Relaxed surfaces of Y2Ir3Si4 (Cmce)

Miller indices refer to the conventional cell with roughly a = 5.6 Å, b = 14.7 Å, c = 7.2 Å. A slab's termination, or an adsorbate's site, needn't be the most stable one. Unless it was free, the lattice is the bulk crystal's, which may come from another functional.

A (221) slab (30 Ir, 40 Si and 20 Y atoms), relaxed in r2SCAN with the first 31 atoms held:
90
Lattice="7.8424 0 0 -1.9853 15.2258 0 0 0 27.153" pbc="T T F"
Si 3.373 1.626 11.602
Y -0.527 5.975 11.614
Si 4.495 7.16 11.628
Si 3.502 14.773 11.628
Ir 1.643 3.428 11.833
Y 3.406 9.848 11.795
Ir 0.651 11.041 11.833
Si -0.494 13.246 12.153
Ir 5.857 1.786 12.55
Si 2.381 5.552 12.946
Ir 2.228 0.145 13.267
Ir 1.236 7.757 13.267
Y 6.323 8.951 13.304
Si 0.498 1.947 13.498
Si 6.227 4.026 13.472
Si 5.234 11.639 13.472
Y 2.413 12.823 13.486
Ir 4.864 6.039 13.775
Si 4.495 0.44 14.077
Si 3.502 8.053 14.077
Si 1.388 10.132 14.052
Y 5.33 14.481 14.063
Y 3.406 3.128 14.245
Ir 0.651 4.321 14.282
Ir -0.342 11.934 14.282
Si -0.494 6.526 14.603
Ir 3.872 10.292 15
Si 0.395 14.058 15.396
Ir 1.236 1.038 15.717
Ir 0.243 8.651 15.717
Y 6.323 2.231 15.754
Si 4.647 4.044 8.122
Si 5.25 14.143 8.127
Ir 0.984 0.585 8.154
Si 0.644 2.833 8.322
Y 0.568 7.231 8.447
Ir 3.253 5.804 8.607
Y 4.559 11.179 8.693
Si 3.18 0.276 8.934
Y 5.823 1.568 8.867
Si -0.495 9.991 8.867
Ir 6.892 4.413 9.035
Si 5.539 6.38 9.025
Y -0.046 12.763 8.99
Ir 2.923 2.695 9.202
Si 3.531 8.183 9.158
Ir 3.21 14.11 9.203
Ir 1.832 9.976 9.419
Si 1.472 4.779 9.807
Ir 5.892 8.503 10.084
Si 2.47 12.155 10.488
Y 0.51 0.43 10.824
Ir 2.212 6.976 10.862
Si 6.246 10.84 11.005
Ir 1.249 14.303 11.034
Si 7.22 3.179 11.091
Y 4.401 4.322 11.105
Si 0.471 8.68 11.074
Ir 4.851 12.79 11.34
Si 5.255 4.801 15.841
Y 2.427 6.065 15.917
Si 6.244 10.493 16.03
Si 4.141 12.471 16.05
Ir 2.832 14.502 16.29
Si 3.464 1.246 16.542
Si 1.421 3.387 16.471
Y 5.32 7.678 16.454
Si 2.498 8.95 16.471
Ir -1.39 13.03 16.483
Ir -0.333 5.07 16.682
Y 1.255 11.648 16.815
Si 5.212 15.158 17.088
Ir 3.833 3.588 17.465
Si 0.421 7.232 17.709
Ir 0.031 2.111 18.124
Ir -1.082 9.411 18.246
Si 6.182 3.924 18.386
Ir 4.515 13.185 18.354
Ir 2.838 7.591 18.473
Si -1.363 11.758 18.514
Si 4.175 5.658 18.603
Y -0.196 14.574 18.592
Si 2.358 2.094 18.677
Si 1.252 9.407 18.666
Y 3.891 10.465 18.673
Y 5.142 1.046 18.879
Ir 6.47 6.291 18.932
Si 2.352 13.429 19.014
Y 1.292 4.831 19.109
Si 5.042 8.011 19.456

A (111) slab (18 Ir, 24 Si and 12 Y atoms), relaxed in r2SCAN with the first 21 atoms held:
54
Lattice="7.8424 0 0 -1.9853 8.8518 0 0 0 27.7237" pbc="T T F"
Si 4.495 7.981 11.646
Y 4.398 5.086 11.864
Y -0.527 6.839 11.96
Si -0.623 3.943 12.178
Y 0.466 1.314 12.761
Ir 1.643 4.452 12.876
Ir 3.221 0.157 13.056
Si 3.373 2.656 13.153
Si 2.381 6.801 13.358
Si 5.488 0.665 13.753
Ir 5.857 3.073 14.019
Ir 4.864 7.498 14.019
Si 6.227 5.48 14.285
Si -0.494 8.196 14.681
Si 0.498 3.489 14.885
Ir 0.651 5.988 14.983
Ir 2.228 1.693 15.163
Y 3.406 4.831 15.277
Si 4.495 2.202 15.86
Y 2.413 8.158 16.078
Y 7.316 1.059 16.174
Y 6.573 1.911 7.85
Y 1.876 3.753 7.855
Si 1.501 1.028 8.155
Y 0.546 7.162 8.595
Ir 3.839 1.215 8.736
Si 3.511 8.206 9.01
Si 4.544 3.668 9.099
Ir 3.274 5.747 9.129
Si 5.567 6.402 9.38
Ir -0.96 4.445 9.722
Ir -1.933 8.77 9.789
Si 0.416 2.433 10.048
Si 1.389 5.123 10.524
Si 2.485 0.464 10.699
Ir 2.697 2.949 10.697
Ir 2.208 7.527 10.969
Y 5.424 1.737 11.091
Si 5.274 6.937 16.316
Y 6.244 4.377 16.959
Ir -0.348 7.527 17.069
Si 1.358 5.727 17.27
Ir 1.265 3.21 17.352
Si 2.468 1.091 17.576
Ir 5.055 1.625 18.136
Si 3.595 3.577 18.117
Ir 3.765 6.186 18.102
Si 4.11 8.434 18.681
Ir 0.428 0.566 18.841
Si -0.558 2.736 19.016
Si 6.082 6.822 18.966
Ir -0.05 5.134 19.116
Si 2.228 4.907 19.53
Y 1.165 7.898 19.486

A (151) slab (30 Ir, 40 Si and 20 Y atoms), relaxed in r2SCAN with the first 26 atoms held:
90
Lattice="9.0717 0 0 -0.4903 13.2173 0 0 0 26.7997" pbc="T T F"
Ir 4.597 9.181 11.31
Si 3.984 1.317 11.409
Si 1.165 4.175 11.731
Ir 0.061 9.528 11.831
Ir 2.881 7.35 12.529
Si 1.778 12.704 12.629
Si 8.52 2.344 12.951
Si 7.831 5.224 13.112
Ir 7.417 7.698 13.05
Y 6.329 10.869 13.089
Y 5.716 3.044 13.247
Si 3.57 5.046 13.231
Ir 0 0 13.4
Ir 4.536 0 13.4
Si 5.012 8.171 13.569
Y 2.865 10.173 13.553
Y 2.252 2.348 13.711
Ir 1.165 5.52 13.749
Si 0.75 7.993 13.687
Si 0.061 10.873 13.849
Si 6.804 0.514 14.171
Ir 5.701 5.867 14.27
Ir 8.52 3.689 14.969
Si 7.417 9.042 15.069
Si 4.597 11.9 15.391
Ir 3.984 4.036 15.49
Si -0.152 6.804 7.976
Ir 1.377 1.491 8.059
Y 4.508 5.047 8.164
Y 3.207 10.324 8.256
Ir 5.924 1.607 8.431
Si 5.841 9.494 8.522
Si 8.185 2.167 8.575
Si 1.098 12.346 8.628
Si 5.428 12.451 8.616
Si 3.553 2.299 8.704
Y 1.16 4.238 8.745
Ir 2.015 7.278 8.681
Y -0.196 9.656 8.803
Si 7.356 4.969 8.896
Ir 6.771 7.335 8.854
Ir 7.89 12.986 8.953
Si 4.328 7.763 9.067
Ir 3.795 0.005 9.379
Si 5.788 3.27 10.043
Ir 6.457 11.021 10.235
Si 2.787 5.944 10.55
Si 2.121 8.798 10.645
Y 1.171 1.402 10.711
Ir 1.897 11.206 10.704
Ir 7.988 3.653 10.914
Y 0.046 6.677 10.912
Si 6.991 8.677 10.907
Ir 3.547 3.665 10.954
Si 8.599 11.867 11.102
Y 6.852 0.697 11.159
Si 4.221 11.74 11.18
Y 5.649 6.024 11.281
Y 2.933 7.194 15.519
Si 4.36 1.478 15.619
Y 1.73 12.52 15.641
Si -0.018 1.35 15.697
Ir 5.035 9.552 15.846
Si 1.59 4.541 15.893
Y 8.536 6.541 15.888
Ir 0.593 9.565 15.886
Ir 6.685 2.011 16.095
Y 7.411 11.815 16.089
Si 6.461 4.419 16.154
Si 5.794 7.273 16.249
Ir 2.124 2.196 16.565
Si 2.793 9.947 16.757
Ir 4.786 13.213 17.42
Si 4.253 5.454 17.732
Ir 0.692 0.232 17.847
Ir 1.81 5.883 17.946
Si 1.225 8.248 17.903
Y 8.778 3.561 17.996
Ir 6.566 5.939 18.118
Y 7.422 8.979 18.054
Si 5.029 10.918 18.096
Si 3.153 0.766 18.184
Si 7.483 0.871 18.172
Si 0.396 11.051 18.225
Si 2.741 3.723 18.278
Ir 2.657 11.61 18.368
Y 5.374 2.893 18.544
Y 4.074 8.171 18.636
Ir 7.204 11.727 18.74
Si 8.733 6.413 18.824

A (101) slab (30 Ir, 40 Si and 20 Y atoms), relaxed in r2SCAN with the first 22 atoms held:
90
Lattice="9.0717 0 0 0 14.6585 0 0 0 24.9355" pbc="T T F"
Y 5.072 5.769 10.686
Y 0.536 8.89 10.686
Y 2.284 1.561 12.05
Y 6.82 13.098 12.05
Si 7.218 4.672 12.361
Si 2.683 9.987 12.361
Si 5.088 0.926 12.468
Ir 5.088 3.352 12.468
Ir 0.552 3.978 12.468
Si 0.552 6.403 12.468
Ir 2.82 7.329 12.468
Ir 7.355 7.329 12.468
Si 5.088 8.256 12.468
Ir 5.088 10.681 12.468
Ir 0.552 11.307 12.468
Si 0.552 13.732 12.468
Si 2.957 4.672 12.575
Si 7.492 9.987 12.575
Y 7.891 1.561 12.886
Y 3.355 13.098 12.886
Y 5.103 5.769 14.249
Y 0.567 8.89 14.249
Y 5.806 1.839 7.658
Y 1.271 12.82 7.658
Si 8.514 0.841 7.961
Si 1.703 4.727 7.952
Si 3.602 6.598 8.014
Si 8.138 8.06 8.014
Si 6.238 9.932 7.952
Si 3.978 13.817 7.961
Si 6.701 4.617 8.109
Si 2.165 10.041 8.109
Ir 8.791 3.332 8.201
Ir 4.256 11.327 8.201
Ir 4.297 4.269 8.309
Ir 6.005 6.975 8.279
Ir 1.469 7.684 8.279
Ir 8.833 10.389 8.309
Y 2.273 1.609 8.393
Y 6.809 13.049 8.393
Y 8.577 5.737 9.859
Y 4.041 8.922 9.859
Si 6.888 0.881 10.117
Si 2.352 13.777 10.117
Si 4.373 2.667 10.191
Ir 2.231 4.002 10.24
Si 2.229 6.432 10.248
Si 6.764 8.227 10.248
Ir 6.767 10.657 10.24
Si 8.909 11.991 10.191
Ir 4.604 0.008 10.288
Ir 6.804 3.31 10.256
Ir 2.268 11.349 10.256
Ir 0.069 14.65 10.288
Si 0.121 2.583 10.389
Si 4.657 12.076 10.389
Si 0.982 2.583 14.547
Si 5.518 12.076 14.547
Ir 5.571 0.008 14.647
Ir 1.035 14.65 14.647
Si 5.802 2.667 14.744
Ir 3.371 3.31 14.679
Ir 7.944 4.002 14.696
Si 7.947 6.432 14.688
Si 3.411 8.227 14.688
Ir 3.408 10.657 14.696
Ir 7.907 11.349 14.679
Si 1.266 11.991 14.744
Si 3.287 0.881 14.819
Si 7.823 13.777 14.819
Y 1.598 5.737 15.076
Y 6.134 8.922 15.076
Y 7.902 1.609 16.542
Y 3.367 13.049 16.542
Ir 5.878 4.269 16.627
Ir 1.342 10.389 16.627
Ir 1.384 3.332 16.735
Ir 4.171 6.975 16.656
Ir 8.706 7.684 16.656
Ir 5.919 11.327 16.735
Si 3.474 4.617 16.826
Si 8.01 10.041 16.826
Si 6.573 6.598 16.921
Si 2.037 8.06 16.921
Si 1.661 0.841 16.974
Si 8.472 4.727 16.984
Si 3.937 9.932 16.984
Si 6.197 13.817 16.974
Y 4.369 1.839 17.277
Y 8.904 12.82 17.277

A (131) slab (24 Ir, 32 Si and 16 Y atoms), relaxed in r2SCAN with the first 26 atoms held:
72
Lattice="9.0717 0 0 -3.9229 9.8626 0 0 0 28.2502" pbc="T T F"
Ir 7.417 1.925 11.882
Si 0.061 5.199 11.87
Y 0.046 8.24 12.211
Ir -2.207 5.888 12.49
Ir 2.329 5.888 12.49
Y 4.613 3.536 12.77
Si 4.597 6.576 13.11
Ir -2.758 9.851 13.098
Y 1.149 2.976 13.391
Ir 5.701 0.453 13.517
Si 7.417 3.728 13.505
Si 3.296 1.041 13.902
Si 8.105 0.898 14.061
Si 2.192 7.934 14.189
Si -2.07 7.791 14.348
Si 2.881 5.104 14.745
Ir 4.597 8.379 14.733
Y 0.077 5.856 14.859
Si 5.701 2.256 15.14
Ir 0.061 8.844 15.152
Y 5.685 5.296 15.48
Ir -1.103 2.944 15.76
Ir 3.433 2.944 15.76
Y 1.18 0.592 16.04
Si 1.165 3.632 16.38
Ir 2.881 6.907 16.368
Si -0.178 4.024 7.821
Si 4.262 4.271 7.794
Y 1.663 1.892 8.239
Ir 6.6 4.284 8.436
Ir 2.069 4.742 8.648
Si 4.198 1.005 8.744
Si 3.295 8.27 8.792
Y 7.205 1.389 8.893
Y -0.982 6.474 9.323
Ir 5.435 8.928 9.422
Ir 1.138 8.876 9.57
Si -1.313 9.386 9.655
Ir 4.545 3.04 9.859
Y 4.68 6.011 10.115
Si 1.862 6.62 10.146
Ir 0.041 3.426 10.231
Si 2.412 3.871 10.813
Si 6.752 3.986 10.767
Si 0.413 1.043 10.876
Si 5.302 0.924 11.156
Ir 2.874 1.425 11.364
Si -2.805 8.043 11.505
Y 3.485 8.814 11.687
Y 6.813 0.017 16.564
Si 4.031 0.789 16.745
Ir -1.648 7.407 16.886
Si 4.996 7.908 17.094
Si -1.186 4.961 17.437
Si 0.813 7.789 17.374
Si 3.546 4.846 17.483
Ir 1.185 5.406 18.019
Si -0.636 2.212 18.104
Y 5.618 2.821 18.135
Ir 5.753 5.792 18.391
Si -1.384 9.309 18.596
Ir -3.835 9.818 18.68
Ir 0.939 9.766 18.828
Y 2.208 2.358 18.927
Y 3.093 7.443 19.358
Si 7.003 0.562 19.458
Si -2.972 7.827 19.506
Ir -0.843 4.09 19.602
Ir 3.698 4.548 19.814
Y -0.437 6.94 20.012
Si 1.405 4.808 20.43
Si 6.036 4.561 20.457

A (011) slab (24 Ir, 32 Si and 16 Y atoms), relaxed in r2SCAN with the first 26 atoms held:
72
Lattice="5.5803 0 0 0 16.3104 0 0 0 27.5852" pbc="T T F"
Ir 1.395 5.927 12.048
Ir 4.185 5.927 12.048
Y 0 3.269 12.112
Ir 2.79 1.568 12.186
Ir 2.79 9.723 12.186
Ir 1.395 13.52 12.323
Ir 4.185 13.52 12.323
Y 0 16.178 12.259
Si 2.79 15.414 13.195
Si 1.395 11.34 13.386
Si 4.185 11.34 13.386
Si 2.79 7.411 13.507
Y 0 8.619 13.481
Y 2.79 4.241 14.104
Si 0 5.449 14.078
Si 1.395 1.52 14.199
Si 4.185 1.52 14.199
Si 0 13.756 14.39
Y 2.79 12.992 15.326
Ir 1.395 15.651 15.262
Ir 4.185 15.651 15.262
Ir 0 3.136 15.4
Ir 0 11.292 15.4
Ir 1.395 6.933 15.537
Ir 4.185 6.933 15.537
Y 2.79 9.591 15.473
Y 2.79 1.125 7.599
Si 1.572 14.7 7.809
Si 4.008 14.7 7.809
Si 0 2.337 8.116
Si 0 10.73 8.169
Y 2.79 9.905 8.84
Y 2.79 6.322 8.86
Ir 1.424 12.534 8.907
Ir 4.156 12.534 8.907
Ir 0 16.268 8.933
Ir 0 8.433 9.128
Ir 1.367 3.862 9.345
Ir 4.213 3.862 9.345
Si 0 5.842 9.934
Si 1.544 1.548 10.089
Si 4.036 1.548 10.089
Si 0 13.985 10.262
Y 2.79 15.222 10.333
Si 1.548 8.062 10.855
Si 4.032 8.062 10.855
Si 2.79 12.043 10.873
Y 0 10.899 10.954
Si 2.79 4.012 11.257
Si 0 8.848 16.328
Y 2.79 1.961 16.631
Si 0 0.817 16.712
Si 1.242 4.798 16.73
Si 4.339 4.798 16.73
Y 0 13.948 17.252
Si 2.79 15.186 17.323
Si 1.246 11.312 17.497
Si 4.334 11.312 17.497
Si 2.79 7.017 17.651
Ir 1.423 8.998 18.24
Ir 4.157 8.998 18.24
Ir 2.79 4.427 18.457
Ir 1.366 0.326 18.678
Ir 4.214 0.326 18.678
Y 0 2.955 18.745
Y 0 6.538 18.725
Ir 2.79 12.902 18.652
Si 2.79 2.13 19.417
Si 2.79 10.523 19.469
Si 1.218 14.471 19.776
Si 4.362 14.471 19.776
Y 0 11.735 19.987

A (112) slab (24 Ir, 32 Si and 16 Y atoms), relaxed in r2SCAN with the first 29 atoms held:
72
Lattice="7.8424 0 0 3.8717 12.6471 0 0 0 27.0345" pbc="T T F"
Si 9.23 11.966 11.396
Si 8.212 2.358 11.523
Y 6.323 10.57 11.474
Y 7.316 7.166 11.828
Ir 2.636 3.07 12.011
Ir 0 0 12.074
Ir 9.078 9.577 12.137
Y 4.398 5.481 12.321
Si 3.502 10.289 12.625
Y 5.391 2.077 12.674
Si 2.484 0.681 12.752
Si 7.219 4.509 12.998
Si 2.381 7.596 13.157
Ir 1.643 5.22 13.486
Ir 4.864 8.474 13.549
Ir 8.085 11.728 13.612
Si 7.348 9.352 13.94
Si 10.352 12.439 14.1
Si 3.373 3.62 14.345
Y 8.308 2.224 14.423
Si 6.227 6.659 14.472
Y 5.33 11.467 14.777
Ir 5.857 4.301 15.023
Ir 8.493 7.371 14.96
Ir 3.221 1.231 15.086
Y 10.255 9.782 15.27
Si 5.488 1.943 15.574
Y 3.406 6.378 15.624
Si 8.341 4.982 15.701
Si 6.843 3.936 7.929
Si 3.806 0.874 8.068
Ir 4.607 3.069 8.064
Si 6.587 10.019 8.312
Ir 5.77 12.15 8.318
Y 8.372 6.318 8.506
Y 1.628 2.883 8.72
Si 3.738 7.341 8.809
Si 5.584 5.616 9.12
Ir 8.423 11.4 9.176
Y 6.492 1.201 9.268
Ir 6.001 8.064 9.344
Ir 3.194 5.117 9.433
Y 3.337 10.359 9.488
Si 8.364 9.023 9.881
Si 1.326 0.455 10.233
Si 4.447 3.224 10.333
Ir 3.707 0.891 10.624
Ir 6.823 4.134 10.619
Ir 10.051 7.393 10.697
Si 9.212 4.994 11.036
Si 4.429 8.302 11.175
Si 5.287 8.653 15.924
Si 8.346 11.943 16.061
Ir 7.51 9.554 16.41
Ir 6.862 0.158 16.48
Ir 2.216 3.436 16.494
Si 1.415 1.092 16.794
Si 4.558 3.967 17.108
Si 9.209 7.951 17.187
Y 6.476 6.604 17.5
Y 7.232 3.062 17.717
Ir 6.501 11.826 17.66
Ir 3.734 8.817 17.77
Ir 9.154 5.55 17.946
Si 4.127 11.246 17.896
Y 4.235 1.403 18.303
Si 5.986 9.589 18.309
Y 9.202 10.632 18.587
Si 2.9 6.978 18.861
Si 2.026 3.507 18.981
Si 6.941 0.34 19.118
Ir 1.271 1.328 19.084

A (113) slab (30 Ir, 40 Si and 20 Y atoms), relaxed in r2SCAN with the first 32 atoms held:
90
Lattice="7.8424 0 0 1.8864 17.2028 0 0 0 25.8674" pbc="T T F"
Y 5.391 2.149 11.001
Si 7.348 9.534 11
Si 2.484 0.788 11.317
Ir 1.643 5.385 11.261
Ir 7.093 14.189 11.354
Y 5.33 11.761 11.462
Si 9.359 14.974 11.713
Si 6.227 6.972 11.987
Y 2.413 10.185 12.237
Ir 8.493 7.757 12.345
Si 3.373 3.955 12.383
Ir 6.1 16.561 12.438
Y 0.466 2.594 12.699
Si 8.238 12.412 12.699
Si 6.48 0.143 12.797
Ir 5.857 4.743 12.934
Ir 2.879 13.344 12.934
Si 5.234 9.344 13.071
Y 3.406 6.892 13.169
Si 5.363 14.277 13.169
Ir 7.5 10.128 13.429
Ir 3.221 1.729 13.522
Si 8.341 5.531 13.485
Y 3.345 16.504 13.631
Si 5.488 2.514 13.881
Si 4.241 11.715 14.155
Y 8.27 14.928 14.405
Ir 6.508 12.5 14.514
Ir 2.228 4.101 14.606
Si 1.388 8.698 14.551
Y 6.323 7.337 14.867
Si 6.252 17.155 14.867
Si 5.015 13.886 7.373
Y 6.396 0.688 7.897
Si 4.422 7.989 8.198
Y 6.315 10.328 8.335
Ir 6.519 15.395 8.286
Si 1.78 11.482 8.424
Si 1.34 0.006 8.528
Si 4.416 2.785 8.501
Ir 2.349 6.742 8.523
Y 9.152 14.558 8.714
Ir 4.042 12.353 8.816
Ir 6.7 3.665 8.895
Si 1.239 4.592 8.983
Ir 3.724 0.586 9.178
Y 7.335 7.06 9.157
Si 3.605 9.985 9.212
Si 6.402 13.212 9.275
Ir 1.248 9.363 9.372
Si 0.521 2.073 9.468
Y 4.384 5.456 9.982
Ir 2.641 3.011 10.177
Ir 8.093 11.799 10.275
Si 7.357 16.458 10.322
Y 4.307 15.135 10.407
Si 2.462 7.667 10.618
Si 2.471 12.791 10.62
Ir 0.037 0.029 10.801
Ir 4.834 8.58 10.793
Si 7.149 4.815 10.894
Si 4.565 4.671 14.974
Ir 6.88 0.906 15.074
Ir 3.835 9.457 15.067
Si 1.409 1.819 15.249
Si 3.287 13.898 15.248
Si 6.244 10.231 15.546
Y 1.451 11.554 15.46
Ir 5.508 14.89 15.592
Ir 1.231 6.475 15.69
Y 7.33 4.03 15.886
Si 3.351 7.413 16.4
Ir 2.624 0.123 16.496
Si 7.198 13.477 16.593
Y 4.379 2.426 16.71
Ir 7.99 8.9 16.69
Si 2.153 16.704 16.656
Si 2.633 4.894 16.884
Ir 5.014 5.821 16.973
Ir 1.716 14.336 17.052
Y 4.448 12.131 17.153
Ir 1.523 2.744 17.345
Si 2.532 9.481 17.34
Si 7.298 6.701 17.367
Si 3.979 15.207 17.443
Y 7.285 16.361 17.532
Ir 7.081 11.294 17.581
Si 7.292 1.497 17.669
Y 5.318 8.798 17.971
Si 8.585 12.802 18.495

A (021) slab (12 Ir, 16 Si and 8 Y atoms), relaxed in r2SCAN with the first 15 atoms held:
36
Lattice="5.5803 0 0 -2.7901 10.2408 0 0 0 24.9588" pbc="T T F"
Si 1.395 1.912 10.842
Si 4.185 1.912 10.842
Si 2.79 4.521 11.037
Ir -1.395 6.593 11.27
Ir 1.395 6.593 11.27
Y 0 9.599 11.786
Y 0 4.089 12.165
Si 2.79 8.46 12.19
Ir 2.79 2.498 12.769
Si 0 6.776 13.348
Y 0 0.906 13.372
Y 2.79 5.638 13.752
Ir -1.395 8.643 14.267
Ir 1.395 8.643 14.267
Si 2.79 0.474 14.5
Ir -0.001 7.614 8.043
Y 2.79 6.049 8.157
Y 2.79 0.738 8.536
Si 0.001 1.874 8.563
Ir 1.377 3.697 9.257
Ir 4.201 3.695 9.257
Si -0.001 5.686 9.386
Si -1.603 8.315 9.504
Si 1.602 8.315 9.503
Ir -0.001 0.008 10.372
Si 1.572 3.164 14.752
Si 4.009 3.163 14.751
Ir 0.001 4.944 15.092
Si -1.376 6.833 16.037
Si 1.376 6.834 16.036
Si 2.792 9.662 16.058
Ir 1.395 1.358 16.292
Ir 4.187 1.357 16.292
Si 0.001 3.185 16.921
Y 2.792 4.349 17.025
Y 0.001 9.111 17.111

A (010) slab (12 Ir, 16 Si and 8 Y atoms), relaxed in r2SCAN with the first 18 atoms held:
36
Lattice="5.5803 0 0 0 7.1524 0 0 0 29.9585" pbc="T T F"
Si 0 0.174 11.868
Si 2.79 3.402 11.868
Ir 1.395 5.364 12.562
Ir 4.185 5.364 12.562
Ir 1.395 1.788 13.188
Ir 4.185 1.788 13.188
Si 0 3.75 13.882
Si 2.79 6.979 13.882
Y 2.79 4.256 14.979
Y 0 6.473 14.979
Si 1.395 1.788 15.614
Si 4.185 1.788 15.614
Ir 2.79 0 16.54
Ir 0 3.576 16.54
Si 1.395 5.364 17.466
Si 4.185 5.364 17.466
Y 0 0.68 18.101
Y 2.79 2.896 18.101
Y 2.79 6.121 7.856
Si 1.63 1.653 8.41
Si 3.95 1.653 8.41
Ir 0 0.172 9.234
Ir 2.79 3.55 9.333
Si 1.185 5.285 10.09
Si 4.395 5.285 10.09
Y 0 2.83 10.681
Y 2.79 0.469 10.913
Si 0 3.461 19.124
Si 2.79 0.172 19.323
Ir 1.425 5.348 19.878
Ir 4.155 5.348 19.878
Ir 1.385 1.884 20.447
Ir 4.195 1.884 20.447
Si 0 7.044 21.019
Si 2.79 3.758 21.231
Y 0 4.105 22.047

A (041) slab (24 Ir, 32 Si and 16 Y atoms), relaxed in r2SCAN with the first 26 atoms held:
72
Lattice="5.5803 0 0 -2.7901 16.0731 0 0 0 28.2424" pbc="T T F"
Y 0 3.449 11.819
Ir 0 0.159 11.887
Y 2.79 12.943 11.955
Ir -1.395 9.93 12.424
Ir 1.395 9.93 12.424
Si 0 11.993 12.701
Si 0 7.891 12.863
Y 0 14.916 12.966
Si 1.395 1.328 13.527
Si 4.185 1.328 13.527
Ir 2.79 3.342 13.518
Si 1.395 5.356 13.509
Si 4.185 5.356 13.509
Y 2.79 7.841 14.069
Si 2.79 14.866 14.173
Si 2.79 10.765 14.335
Ir -1.395 12.827 14.612
Ir 1.395 12.827 14.612
Ir 0 6.525 15.149
Y 0 9.814 15.08
Y 0 3.235 15.217
Ir 1.395 0.222 15.685
Ir 4.185 0.222 15.685
Si 2.79 2.285 15.962
Si 0 14.257 16.124
Y 2.79 5.208 16.228
Si 2.79 2.144 7.876
Si 0 14.4 8.146
Ir 1.377 0.236 8.223
Ir 4.203 0.236 8.223
Y 2.79 13.068 8.395
Y 2.79 6.49 8.727
Ir 2.79 9.699 9.234
Ir 1.403 3.556 9.273
Ir 4.178 3.556 9.273
Si 0 5.6 9.414
Si 0 1.554 9.637
Y 0 8.543 9.651
Si -1.177 11.113 10.158
Si 1.177 11.113 10.158
Si -1.597 14.996 10.182
Si 1.597 14.996 10.182
Ir 0 13.248 10.38
Y 2.79 1.395 10.835
Si 2.79 4.386 11.101
Si 2.79 8.353 11.067
Ir 1.377 6.397 11.361
Ir 4.204 6.397 11.361
Ir 2.79 9.698 16.7
Si -1.246 7.802 16.817
Si 1.246 7.802 16.817
Si -1.227 11.658 16.826
Si 1.227 11.658 16.826
Y 2.79 14.125 17.14
Si 0 5.16 17.396
Si 0 1.098 17.555
Ir 1.411 3.162 17.833
Ir 4.169 3.162 17.833
Y 2.79 0.063 18.399
Ir 0 12.973 18.574
Y 0 9.441 18.74
Ir 1.397 6.539 18.837
Ir 4.183 6.539 18.837
Si 2.79 8.513 18.996
Si 2.79 4.625 19.326
Y 2.79 11.511 19.349
Ir 0 0.179 19.774
Si -1.625 14.123 19.899
Si 1.625 14.123 19.899
Si 1.612 2.014 20.091
Si 3.969 2.014 20.091
Y 0 4.369 20.388
